Relaxed structures from a DFT study of these cases:
- tetrakis(dimethylamido)hafnium adsorbed on a full inhibitor layer of iodoethane (bound by EtI → C2H4* + I* + ½ H2; 2.7 per nm²) on bare W(110)
- the reaction Hf(NMe2)4 → Hf(NMe2)3* + NMe2* (Hf(NMe2)4 = tetrakis(dimethylamido)hafnium) at a full inhibitor layer of iodoethane (bound by EtI → C2H4* + I* + ½ H2; 2.7 per nm²) on bare W(110)
- the reaction Hf(NMe2)4 → C8H23HfN4* + H* (by C-H scission; Hf(NMe2)4 = tetrakis(dimethylamido)hafnium) at a full inhibitor layer of iodoethane (bound by EtI → C2H4* + I* + ½ H2; 2.7 per nm²) on bare W(110)
- the reaction [I]* + Hf(NMe2)4 → NMe2* + [I]Hf(NMe2)3 (Hf(NMe2)4 = tetrakis(dimethylamido)hafnium) at a full inhibitor layer of iodoethane (bound by EtI → C2H4* + I* + ½ H2; 2.7 per nm²) on bare W(110)
- tetrakis(dimethylamido)hafnium adsorbed on a full inhibitor layer of iodoethane (bound by EtI → C2H4* + I* + ½ H2; 2.7 per nm²), less one molecule per cell, on bare W(110)
- the reaction Hf(NMe2)4 → C8H23HfN4* + H* (by C-H scission; Hf(NMe2)4 = tetrakis(dimethylamido)hafnium) at a full inhibitor layer of iodoethane (bound by EtI → C2H4* + I* + ½ H2; 2.7 per nm²), less one molecule per cell, on bare W(110)
- the reaction Hf(NMe2)4 → Hf(NMe2)3* + NMe2* (Hf(NMe2)4 = tetrakis(dimethylamido)hafnium) at a full inhibitor layer of iodoethane (bound by EtI → C2H4* + I* + ½ H2; 2.7 per nm²), less one molecule per cell, on bare W(110)
- the reaction [I]* + Hf(NMe2)4 → NMe2* + [I]Hf(NMe2)3 (Hf(NMe2)4 = tetrakis(dimethylamido)hafnium) at a full inhibitor layer of iodoethane (bound by EtI → C2H4* + I* + ½ H2; 2.7 per nm²), less one molecule per cell, on bare W(110)

They can include metastable forms and reference structures, such as a clean host or a free molecule. Learned potentials proposed many of the starting structures, and made any amorphous part.

A slab (C16H40HfI4N4W84), relaxed in r2SCAN+rVV10 with the first 42 atoms held:
149
Lattice="12.9382 0 0 -5.9863 11.47 0 0 0 30" pbc="T T F"
W 3.862 0.273 6
W 11.586 0.819 6
W 6.373 1.365 6
W 1.159 1.912 6
W 8.883 2.458 6
W 3.669 3.004 6
W -1.545 3.55 6
W 6.179 4.096 6
W 0.965 4.643 6
W 8.69 5.189 6
W 3.476 5.735 6
W -1.738 6.281 6
W 5.986 6.827 6
W 0.772 7.374 6
W 8.497 7.92 6
W 3.283 8.466 6
W -1.931 9.012 6
W 5.793 9.558 6
W 0.579 10.104 6
W -4.635 10.651 6
W 3.09 11.197 6
W 0 0 8.235
W 7.724 0.546 8.235
W 2.51 1.092 8.235
W 10.235 1.639 8.235
W 5.021 2.185 8.235
W -0.193 2.731 8.235
W 7.531 3.277 8.235
W 2.317 3.823 8.235
W 10.042 4.37 8.235
W 4.828 4.916 8.235
W -0.386 5.462 8.235
W 7.338 6.008 8.235
W 2.124 6.554 8.235
W -3.09 7.101 8.235
W 4.635 7.647 8.235
W -0.579 8.193 8.235
W 7.145 8.739 8.235
W 1.931 9.285 8.235
W -3.283 9.832 8.235
W 4.441 10.378 8.235
W -0.772 10.924 8.235
W 1.153 1.914 10.443
W 3.854 0.264 10.48
W 11.585 0.809 10.482
W 6.371 1.373 10.509
W 8.877 2.458 10.461
W 3.678 3 10.455
W -1.538 3.562 10.456
W 6.172 4.092 10.467
W 0.963 4.633 10.468
W 8.685 5.18 10.471
W 3.483 5.743 10.469
W -1.732 6.28 10.483
W 5.992 6.83 10.466
W 0.759 7.373 10.47
W 8.492 7.923 10.467
W 3.296 8.479 10.466
W -1.921 9.019 10.49
W 5.785 9.535 10.487
W 0.574 10.1 10.477
W -4.63 10.641 10.468
W 3.08 11.201 10.463
W 0.01 0.023 12.61
W 7.709 0.583 12.634
W 2.473 1.059 12.601
W 10.24 1.609 12.616
W 2.304 3.87 12.612
W 10.024 4.324 12.631
W 4.755 4.9 12.631
W 7.402 5.999 12.613
W 2.147 6.585 12.622
W -3.064 7.035 12.617
W 1.932 9.298 12.588
W 5.014 2.25 12.66
W -0.209 2.699 12.724
W -0.361 5.434 12.733
W 4.626 7.624 12.744
W -0.565 8.202 12.661
W 7.163 8.666 12.659
W -3.294 9.818 12.678
W 4.476 10.409 12.745
W 7.534 3.286 12.76
W -0.812 10.903 12.752
C 0.734 3.853 14.413
C 10.411 0.305 14.58
H 1.849 3.815 14.633
C 8.716 3.837 14.596
C 7.497 4.657 14.577
C 4.683 6.295 14.571
C 3.448 7.087 14.58
C 5.644 10.959 14.572
H 12.574 0.083 14.696
H 10.644 1.402 14.674
H 9.664 4.438 14.708
H 4.486 5.178 14.67
H 7.727 5.762 14.672
H 2.506 6.455 14.664
C -0.006 2.669 14.92
H 0.408 4.804 14.866
I 3.967 1.051 14.982
I -1.374 6.907 15.002
I 1.04 10.476 14.971
I -4.462 9.07 15.18
H 9.628 0.045 15.286
H 8.766 3 15.289
H 6.691 4.399 15.262
H 5.481 6.567 15.26
H 3.355 7.912 15.283
H 5.704 10.113 15.253
H 0.615 1.911 15.386
H -0.883 2.927 15.517
H 2.8 4.92 16.279
H 0.705 0.062 16.933
H 9.522 5.026 17.041
H 1.248 6.792 16.959
H 12.059 0.819 17.109
H 2.654 3.368 17.117
C 2.587 4.451 17.251
H 9.445 2.43 17.396
C 0.015 0.518 17.66
N 1.284 4.825 17.754
H 3.396 4.765 17.932
H -2.143 5.898 17.906
C 1.168 6.258 17.919
C 10.125 5.037 17.962
N 10.876 3.816 18.145
H 2.583 0.853 18.322
N 0.621 1.643 18.329
C 10.008 2.667 18.313
H 0.202 6.525 18.362
H 6.678 11.191 18.365
H 10.584 1.773 18.578
Hf -0.083 3.541 18.557
H 1.954 6.656 18.581
H 9.432 5.208 18.801
C 1.836 1.262 19.021
H 9.271 2.83 19.114
H 2.291 2.126 19.518
H 1.653 0.499 19.791
H 2.107 4.527 20.442
N 0.069 4.028 20.532
H 10.991 3.659 20.986
C 1.306 4.411 21.177
C -1.016 3.936 21.485
H 1.202 5.37 21.708
H 1.632 3.666 21.919
H -1.185 4.895 21.999
H -0.814 3.185 22.265

A slab (C16H40HfI4N4W84), relaxed in r2SCAN+rVV10 with the first 42 atoms held:
149
Lattice="12.9382 0 0 -5.9863 11.47 0 0 0 30" pbc="T T F"
W 3.862 0.273 6
W 11.586 0.819 6
W 6.373 1.365 6
W 1.159 1.912 6
W 8.883 2.458 6
W 3.669 3.004 6
W -1.545 3.55 6
W 6.179 4.096 6
W 0.965 4.643 6
W 8.69 5.189 6
W 3.476 5.735 6
W -1.738 6.281 6
W 5.986 6.827 6
W 0.772 7.374 6
W 8.497 7.92 6
W 3.283 8.466 6
W -1.931 9.012 6
W 5.793 9.558 6
W 0.579 10.104 6
W -4.635 10.651 6
W 3.09 11.197 6
W 0 0 8.235
W 7.724 0.546 8.235
W 2.51 1.092 8.235
W 10.235 1.639 8.235
W 5.021 2.185 8.235
W -0.193 2.731 8.235
W 7.531 3.277 8.235
W 2.317 3.823 8.235
W 10.042 4.37 8.235
W 4.828 4.916 8.235
W -0.386 5.462 8.235
W 7.338 6.008 8.235
W 2.124 6.554 8.235
W -3.09 7.101 8.235
W 4.635 7.647 8.235
W -0.579 8.193 8.235
W 7.145 8.739 8.235
W 1.931 9.285 8.235
W -3.283 9.832 8.235
W 4.441 10.378 8.235
W -0.772 10.924 8.235
W 1.155 1.901 10.447
W 3.851 0.262 10.485
W 11.586 0.811 10.481
W 6.37 1.368 10.508
W 8.875 2.455 10.453
W 3.677 3 10.456
W -1.536 3.556 10.469
W 6.172 4.092 10.467
W 0.958 4.633 10.476
W 8.687 5.177 10.472
W 3.481 5.745 10.469
W -1.734 6.285 10.484
W 5.99 6.83 10.465
W 0.758 7.365 10.478
W 8.491 7.921 10.467
W 3.295 8.477 10.467
W -1.922 9.02 10.493
W 5.785 9.536 10.487
W 0.576 10.097 10.469
W -4.633 10.636 10.465
W 3.081 11.2 10.467
W -0.011 0.024 12.615
W 7.713 0.575 12.625
W 2.47 1.04 12.602
W 10.246 1.613 12.611
W 2.334 3.863 12.599
W 10.009 4.335 12.621
W 4.768 4.898 12.638
W 7.397 6.005 12.61
W 2.127 6.533 12.643
W -3.079 7.04 12.617
W 1.932 9.281 12.58
W 5.031 2.245 12.655
W -0.197 2.739 12.712
W 4.616 7.623 12.742
W -0.568 8.214 12.656
W 7.15 8.664 12.66
W -3.313 9.83 12.677
W 4.473 10.404 12.747
W -0.818 10.896 12.749
W 7.536 3.28 12.758
W -0.365 5.423 12.776
C 1.192 3.092 14.498
C 10.384 0.307 14.559
H 10.608 1.42 14.621
C -0.072 3.821 14.639
H 2.089 3.785 14.628
C 8.707 3.853 14.596
C 7.481 4.661 14.57
C 4.68 6.3 14.574
C 3.445 7.088 14.576
C 5.627 10.988 14.577
H 12.551 0.151 14.667
H 9.644 4.474 14.698
H 4.484 5.182 14.675
H 7.699 5.77 14.662
H 2.507 6.45 14.666
H 0.145 4.902 14.804
I 4.058 1.002 14.961
I -1.439 7.052 15.031
I 1.06 10.451 14.964
H 1.357 2.214 15.114
I -4.51 9.148 15.186
H 9.606 0.068 15.279
H 8.761 3.022 15.295
H 6.676 4.399 15.255
H 5.478 6.575 15.261
H 3.348 7.919 15.273
H 5.71 10.161 15.277
H -0.807 3.494 15.374
H 1.579 5.6 16.291
H 3.432 3.9 16.423
H 10.517 2.378 16.52
H 0.958 1.154 17.004
H -2.414 4.785 17.161
C 1.546 5.539 17.391
H 11.429 1.221 17.499
C 10.835 2.138 17.546
C 3.277 3.892 17.516
H 2.227 0.108 17.647
H 0.524 5.796 17.693
H 2.214 6.324 17.778
H -5.463 11.117 17.816
C 1.219 0.5 17.85
H 3.537 2.895 17.881
N 1.919 4.228 17.872
H 3.997 4.609 17.941
H 9.918 1.916 18.115
N -1.353 3.224 18.133
C -2.141 4.437 18.171
H 9.857 4.294 18.726
H -1.594 5.248 18.663
Hf 0.543 3.14 18.914
N 1.151 1.221 19.105
H 2.532 0.01 20.147
C 1.505 0.394 20.235
H -5.146 10.993 20.324
H 2.132 5.264 20.64
N 0.459 4.01 20.744
H 1.438 0.97 21.159
H -1.3 2.929 21.153
C 1.324 5.012 21.328
C -0.644 3.669 21.623
H 0.773 5.936 21.562
H -1.259 4.548 21.866
H 1.774 4.66 22.268
H -0.29 3.244 22.573

A slab (C16H40HfI4N4W84), relaxed in r2SCAN+rVV10 with the first 42 atoms held:
149
Lattice="12.9382 0 0 -5.9863 11.47 0 0 0 30" pbc="T T F"
W 3.862 0.273 6
W 11.586 0.819 6
W 6.373 1.365 6
W 1.159 1.912 6
W 8.883 2.458 6
W 3.669 3.004 6
W -1.545 3.55 6
W 6.179 4.096 6
W 0.965 4.643 6
W 8.69 5.189 6
W 3.476 5.735 6
W -1.738 6.281 6
W 5.986 6.827 6
W 0.772 7.374 6
W 8.497 7.92 6
W 3.283 8.466 6
W -1.931 9.012 6
W 5.793 9.558 6
W 0.579 10.104 6
W -4.635 10.651 6
W 3.09 11.197 6
W 0 0 8.235
W 7.724 0.546 8.235
W 2.51 1.092 8.235
W 10.235 1.639 8.235
W 5.021 2.185 8.235
W -0.193 2.731 8.235
W 7.531 3.277 8.235
W 2.317 3.823 8.235
W 10.042 4.37 8.235
W 4.828 4.916 8.235
W -0.386 5.462 8.235
W 7.338 6.008 8.235
W 2.124 6.554 8.235
W -3.09 7.101 8.235
W 4.635 7.647 8.235
W -0.579 8.193 8.235
W 7.145 8.739 8.235
W 1.931 9.285 8.235
W -3.283 9.832 8.235
W 4.441 10.378 8.235
W -0.772 10.924 8.235
W 1.169 1.911 10.447
W 3.862 0.281 10.485
W 11.592 0.799 10.47
W 6.37 1.384 10.497
W 8.888 2.448 10.462
W 3.673 3.004 10.493
W -1.539 3.555 10.452
W 6.165 4.099 10.47
W 0.959 4.625 10.475
W 8.689 5.189 10.473
W 3.478 5.751 10.477
W -1.728 6.287 10.468
W 5.987 6.825 10.462
W 0.767 7.376 10.456
W 8.498 7.922 10.486
W 3.282 8.491 10.483
W -1.931 9.005 10.473
W 5.79 9.534 10.474
W 0.571 10.118 10.464
W -4.631 10.639 10.466
W 3.08 11.196 10.461
W 0.008 0.01 12.584
W 7.728 0.533 12.641
W 10.186 1.637 12.622
W 2.251 3.808 12.64
W 10.075 4.386 12.588
W 7.304 5.974 12.582
W 2.093 6.559 12.601
W -0.55 8.221 12.592
W 1.964 9.266 12.648
W -3.284 9.826 12.638
W 2.53 1.081 12.667
W 5 2.208 12.718
W -0.215 2.7 12.697
W 7.589 3.258 12.735
W 4.852 4.843 12.742
W -0.397 5.446 12.706
W -3.091 7.102 12.742
W 4.622 7.628 12.726
W 7.125 8.751 12.678
W -0.749 10.918 12.673
W 4.454 10.43 12.778
H 3.087 5.19 13.619
C 9.339 3.104 14.311
C 2.918 7.763 14.361
C 0.568 3.838 14.461
C 6.088 10.453 14.465
H 9.998 3.992 14.609
H 2.196 6.916 14.625
H 9.894 2.179 14.651
C 4.982 3.725 14.728
H 1.652 3.868 14.729
H 6.748 11.33 14.692
H 5.467 2.692 14.763
H 5.839 4.415 14.846
H 0.152 4.795 14.825
H 2.462 8.683 14.793
C -0.173 2.644 14.912
C 7.99 3.227 14.898
C 4.284 7.433 14.87
H 6.557 9.569 14.917
C 4.692 10.722 14.909
I 7.984 7.091 15.011
I -1.181 7.176 15.064
I -3.298 10.919 15.193
I 0.749 11.117 15.156
H 10.535 0.237 15.346
H 2.712 2.402 15.298
H 4.342 6.447 15.333
H 0.424 1.876 15.396
H 7.629 2.351 15.431
H -1.091 2.858 15.455
H 7.833 4.148 15.458
H 4.778 8.178 15.486
H 4.217 9.963 15.527
N 4.124 3.876 15.852
C 3.333 2.698 16.152
H 3.968 1.829 16.378
H 1.499 5.592 16.513
H 2.66 2.87 17.003
H 1.383 7.209 17.228
C 1.496 6.139 17.459
H 6.605 8.068 17.536
H 6.032 2.53 17.645
Hf 4.364 4.834 17.69
H 4.868 7.866 17.807
N 5.971 6.078 17.912
H 8.089 6.088 17.869
H 0.603 5.83 18.023
C 5.853 7.509 18.114
H 7.358 4.517 18.206
N 2.713 5.877 18.19
C 7.254 5.591 18.384
H 5.168 1.331 18.607
C 5.625 2.331 18.646
N 4.669 3.349 19.034
H 5.998 7.781 19.172
H 6.478 2.28 19.339
H 2.673 7.66 19.337
H 7.384 5.767 19.463
C 2.761 6.571 19.463
H 3.712 6.379 19.975
H 1.954 6.246 20.134
H 3.532 2.107 20.311
C 4.063 3.071 20.315
H 3.341 3.847 20.574
H 4.813 3.025 21.119

A slab (C16H40HfI4N4W84), relaxed in r2SCAN+rVV10 with the first 42 atoms held:
149
Lattice="12.9382 0 0 -5.9863 11.47 0 0 0 30" pbc="T T F"
W 3.862 0.273 6
W 11.586 0.819 6
W 6.373 1.365 6
W 1.159 1.912 6
W 8.883 2.458 6
W 3.669 3.004 6
W -1.545 3.55 6
W 6.179 4.096 6
W 0.965 4.643 6
W 8.69 5.189 6
W 3.476 5.735 6
W -1.738 6.281 6
W 5.986 6.827 6
W 0.772 7.374 6
W 8.497 7.92 6
W 3.283 8.466 6
W -1.931 9.012 6
W 5.793 9.558 6
W 0.579 10.104 6
W -4.635 10.651 6
W 3.09 11.197 6
W 0 0 8.235
W 7.724 0.546 8.235
W 2.51 1.092 8.235
W 10.235 1.639 8.235
W 5.021 2.185 8.235
W -0.193 2.731 8.235
W 7.531 3.277 8.235
W 2.317 3.823 8.235
W 10.042 4.37 8.235
W 4.828 4.916 8.235
W -0.386 5.462 8.235
W 7.338 6.008 8.235
W 2.124 6.554 8.235
W -3.09 7.101 8.235
W 4.635 7.647 8.235
W -0.579 8.193 8.235
W 7.145 8.739 8.235
W 1.931 9.285 8.235
W -3.283 9.832 8.235
W 4.441 10.378 8.235
W -0.772 10.924 8.235
W 1.17 1.912 10.447
W 3.862 0.281 10.484
W 11.592 0.799 10.468
W 6.37 1.383 10.497
W 8.887 2.448 10.46
W 3.674 3.005 10.493
W -1.538 3.556 10.454
W 6.165 4.099 10.469
W 0.959 4.625 10.475
W 8.689 5.188 10.473
W 3.477 5.751 10.477
W -1.728 6.287 10.47
W 5.987 6.825 10.462
W 0.766 7.376 10.457
W 8.499 7.92 10.484
W 3.281 8.491 10.483
W -1.931 9.005 10.472
W 5.79 9.533 10.479
W 0.571 10.118 10.465
W -4.631 10.638 10.466
W 3.08 11.196 10.461
W 0.011 0.012 12.579
W 7.73 0.532 12.639
W 10.188 1.634 12.62
W 2.251 3.81 12.641
W 10.077 4.384 12.589
W 7.303 5.974 12.582
W 2.093 6.557 12.602
W -0.552 8.221 12.591
W 1.965 9.266 12.65
W -3.285 9.822 12.634
W 2.532 1.081 12.665
W 5 2.209 12.72
W -0.214 2.701 12.698
W 7.589 3.256 12.733
W 4.852 4.842 12.744
W -0.397 5.446 12.71
W -3.093 7.102 12.741
W 4.623 7.626 12.726
W 7.124 8.755 12.682
W -0.746 10.921 12.673
W 4.452 10.428 12.778
H 3.085 5.189 13.621
C 9.34 3.094 14.31
C 2.928 7.753 14.365
C 6.115 10.424 14.441
C 0.571 3.835 14.465
H 9.898 2.168 14.647
H 9.997 3.983 14.611
H 2.201 6.909 14.625
C 4.988 3.727 14.735
H 1.655 3.865 14.733
H 6.778 11.297 14.682
H 5.46 2.686 14.763
H 0.155 4.791 14.83
H 2.481 8.671 14.804
C -0.171 2.64 14.913
C 7.992 3.213 14.897
H 5.853 4.403 14.861
C 4.294 7.408 14.865
H 6.589 9.534 14.884
C 4.722 10.687 14.909
I 7.996 7.054 15.027
I -1.169 7.174 15.066
I 0.769 11.083 15.149
I -3.278 10.922 15.188
H 2.717 2.406 15.299
H 4.347 6.417 15.317
H 10.574 0.199 15.353
H 0.425 1.869 15.394
H 7.631 2.333 15.425
H -1.088 2.855 15.456
H 7.833 4.13 15.461
H 4.799 8.143 15.485
H 4.263 9.923 15.534
N 4.128 3.881 15.857
C 3.331 2.706 16.157
H 3.961 1.837 16.395
H 1.505 5.586 16.512
H 2.651 2.886 17
H 1.385 7.204 17.226
C 1.497 6.133 17.458
H 6.594 8.067 17.52
H 6.049 2.544 17.654
Hf 4.367 4.836 17.696
H 4.861 7.861 17.812
N 5.973 6.079 17.927
H 8.091 6.093 17.889
H 0.601 5.825 18.017
C 5.851 7.512 18.113
H 7.362 4.525 18.243
N 2.711 5.872 18.194
C 7.256 5.6 18.407
H 5.179 1.333 18.598
C 5.633 2.334 18.65
N 4.669 3.346 19.036
H 6.006 7.798 19.166
H 2.664 7.655 19.34
H 6.479 2.281 19.351
H 7.383 5.79 19.484
C 2.753 6.566 19.467
H 3.703 6.376 19.983
H 1.944 6.24 20.135
H 3.527 2.091 20.293
C 4.052 3.058 20.308
H 3.322 3.828 20.565
H 4.794 3.011 21.12

A slab (C8H16I4W84), relaxed in r2SCAN+rVV10 with the first 42 atoms held:
112
Lattice="12.9382 0 0 -5.9863 11.47 0 0 0 22.5" pbc="T T F"
W 3.862 0.273 6
W 11.586 0.819 6
W 6.373 1.365 6
W 1.159 1.912 6
W 8.883 2.458 6
W 3.669 3.004 6
W -1.545 3.55 6
W 6.179 4.096 6
W 0.965 4.643 6
W 8.69 5.189 6
W 3.476 5.735 6
W -1.738 6.281 6
W 5.986 6.827 6
W 0.772 7.374 6
W 8.497 7.92 6
W 3.283 8.466 6
W -1.931 9.012 6
W 5.793 9.558 6
W 0.579 10.104 6
W -4.635 10.651 6
W 3.09 11.197 6
W 0 0 8.235
W 7.724 0.546 8.235
W 2.51 1.092 8.235
W 10.235 1.639 8.235
W 5.021 2.185 8.235
W -0.193 2.731 8.235
W 7.531 3.277 8.235
W 2.317 3.823 8.235
W 10.042 4.37 8.235
W 4.828 4.916 8.235
W -0.386 5.462 8.235
W 7.338 6.008 8.235
W 2.124 6.554 8.235
W -3.09 7.101 8.235
W 4.635 7.647 8.235
W -0.579 8.193 8.235
W 7.145 8.739 8.235
W 1.931 9.285 8.235
W -3.283 9.832 8.235
W 4.441 10.378 8.235
W -0.772 10.924 8.235
W 8.893 2.456 10.448
W 5.996 6.819 10.443
W 3.855 0.269 10.467
W 11.582 0.814 10.497
W 6.378 1.387 10.476
W 1.162 1.909 10.466
W 3.669 2.992 10.462
W -1.558 3.548 10.47
W 6.172 4.103 10.459
W 0.956 4.633 10.487
W 8.682 5.169 10.485
W 3.47 5.73 10.469
W -1.745 6.282 10.471
W 0.78 7.381 10.487
W 8.494 7.917 10.469
W 3.285 8.477 10.5
W -1.93 9.004 10.469
W 5.789 9.558 10.469
W 0.57 10.107 10.474
W -4.629 10.642 10.461
W 3.079 11.189 10.488
W 7.718 0.59 12.587
W 5.005 2.21 12.595
W 9.995 4.355 12.617
W 4.798 4.929 12.605
W 7.295 6.016 12.639
W 4.64 7.624 12.595
W -0.598 8.18 12.642
W 7.182 8.724 12.633
W -3.299 9.828 12.641
W -0.762 10.897 12.613
W 6.941 11.461 12.611
W 2.543 1.073 12.653
W 10.24 1.597 12.671
W -0.184 2.731 12.726
W 2.32 3.831 12.667
W -0.381 5.417 12.671
W 2.079 6.495 12.673
W -3.093 7.067 12.651
W 7.51 3.277 12.797
W 1.936 9.2 12.8
W 4.442 10.385 12.795
C 3.585 8.638 14.48
C 10.503 0.214 14.641
C 1.037 3.207 14.572
C 9.073 3.485 14.587
C -0.223 3.961 14.608
H 2.433 6.791 14.65
C 2.267 7.919 14.552
H 4.416 7.854 14.596
C 5.745 10.874 14.569
H 12.654 0.053 14.661
H 10.792 1.287 14.726
H 1.939 3.889 14.7
H -0.037 5.059 14.747
H 9.587 4.457 14.796
C 7.633 3.52 14.944
I 0.819 11.001 15.005
H 9.611 2.671 15.065
I -1.662 7.474 15.142
H 1.16 2.355 15.235
I 7.298 7.377 15.161
I -3.269 11.2 15.161
H -1.004 3.65 15.298
H 3.78 9.32 15.308
H 5.869 10.039 15.255
H 7.262 4.452 15.356
H 1.599 8.151 15.38
H 3.755 11.437 15.378
H 7.279 2.659 15.509

A slab (C16H40HfI4N4W84), relaxed in r2SCAN+rVV10 with the first 42 atoms held:
149
Lattice="12.9382 0 0 -5.9863 11.47 0 0 0 30" pbc="T T F"
W 3.862 0.273 6
W 11.586 0.819 6
W 6.373 1.365 6
W 1.159 1.912 6
W 8.883 2.458 6
W 3.669 3.004 6
W -1.545 3.55 6
W 6.179 4.096 6
W 0.965 4.643 6
W 8.69 5.189 6
W 3.476 5.735 6
W -1.738 6.281 6
W 5.986 6.827 6
W 0.772 7.374 6
W 8.497 7.92 6
W 3.283 8.466 6
W -1.931 9.012 6
W 5.793 9.558 6
W 0.579 10.104 6
W -4.635 10.651 6
W 3.09 11.197 6
W 0 0 8.235
W 7.724 0.546 8.235
W 2.51 1.092 8.235
W 10.235 1.639 8.235
W 5.021 2.185 8.235
W -0.193 2.731 8.235
W 7.531 3.277 8.235
W 2.317 3.823 8.235
W 10.042 4.37 8.235
W 4.828 4.916 8.235
W -0.386 5.462 8.235
W 7.338 6.008 8.235
W 2.124 6.554 8.235
W -3.09 7.101 8.235
W 4.635 7.647 8.235
W -0.579 8.193 8.235
W 7.145 8.739 8.235
W 1.931 9.285 8.235
W -3.283 9.832 8.235
W 4.441 10.378 8.235
W -0.772 10.924 8.235
W 5.982 6.806 10.435
W 3.855 0.272 10.459
W 11.584 0.814 10.492
W 6.388 1.382 10.473
W 1.167 1.928 10.475
W 8.893 2.466 10.462
W 3.665 3.008 10.48
W -1.548 3.557 10.476
W 6.179 4.099 10.467
W 0.955 4.628 10.5
W 8.686 5.18 10.485
W 3.468 5.714 10.482
W -1.741 6.279 10.48
W 0.773 7.38 10.474
W 8.497 7.924 10.474
W 3.283 8.48 10.485
W -1.937 8.999 10.461
W 5.787 9.553 10.461
W 0.57 10.111 10.462
W -4.627 10.651 10.453
W 3.082 11.19 10.482
W 7.727 0.584 12.604
W 5.018 2.166 12.552
W 10.009 4.365 12.63
W 7.27 6.004 12.592
W 2.074 6.552 12.607
W 4.641 7.628 12.594
W -0.593 8.197 12.594
W 7.163 8.73 12.603
W -3.288 9.838 12.637
W -0.762 10.884 12.619
W 6.946 11.452 12.598
W 2.522 1.069 12.654
W 10.238 1.577 12.653
W -0.199 2.708 12.733
W 4.808 4.933 12.707
W -0.387 5.422 12.71
W -3.103 7.091 12.709
W 7.537 3.28 12.771
W 2.363 3.807 12.797
W 1.932 9.239 12.777
W 4.446 10.378 12.786
H 4.521 2.03 14.547
C 0.551 3.845 14.512
N 3.906 4.148 14.526
C 2.232 8 14.524
C 3.587 8.643 14.454
C 10.494 0.199 14.636
C 9.062 3.559 14.579
H 6.907 4.227 14.614
H 2.266 6.862 14.579
H 4.408 7.831 14.564
C 5.743 10.863 14.572
H 12.648 0.024 14.68
H 10.759 1.27 14.733
H 1.627 3.799 14.802
H 9.651 4.501 14.778
C -0.205 2.648 14.937
H 0.17 4.806 14.895
H 9.597 2.737 15.054
C 7.672 3.591 15.143
I -1.274 7.174 15.086
I 7.864 7.231 15.073
I 0.78 11.078 15.056
C 4.35 2.923 15.195
H 5.857 10.016 15.248
I -3.336 11.098 15.193
H 3.648 6.099 15.315
H 3.807 9.317 15.283
H 0.378 1.885 15.448
H 7.298 2.598 15.405
H 1.598 8.253 15.373
H 3.738 11.406 15.36
H -1.129 2.887 15.459
C 3.685 5.074 15.651
H 5.255 3.091 15.789
H 3.569 2.542 15.867
H 2.761 4.833 16.198
H 4.514 4.994 16.367
H 5.295 7.233 16.559
Hf 7.566 4.723 17.196
H 10.259 3.174 17.291
H -1.508 4.493 17.274
H 8.499 1.91 17.526
C 5.439 7.2 17.637
C 10.55 4.095 17.801
N 9.469 5.059 17.807
H 7.034 0.999 17.876
N 6.37 6.159 17.999
H -2.173 6.707 18.037
H 5.802 8.189 17.957
H 4.456 7.045 18.108
C 7.637 1.858 18.199
N 6.863 3.083 18.16
H 9.076 7.031 18.433
H 5.019 2.127 18.512
C -3.075 6.276 18.493
H 10.865 3.828 18.82
C 5.634 2.947 18.913
H 5.047 3.864 18.859
H 8.016 1.64 19.209
C 6.589 6.144 19.441
H -2.852 6.091 19.554
H 7.306 5.363 19.727
H 6.991 7.104 19.796
H 5.825 2.72 19.973
H 5.66 5.942 19.992
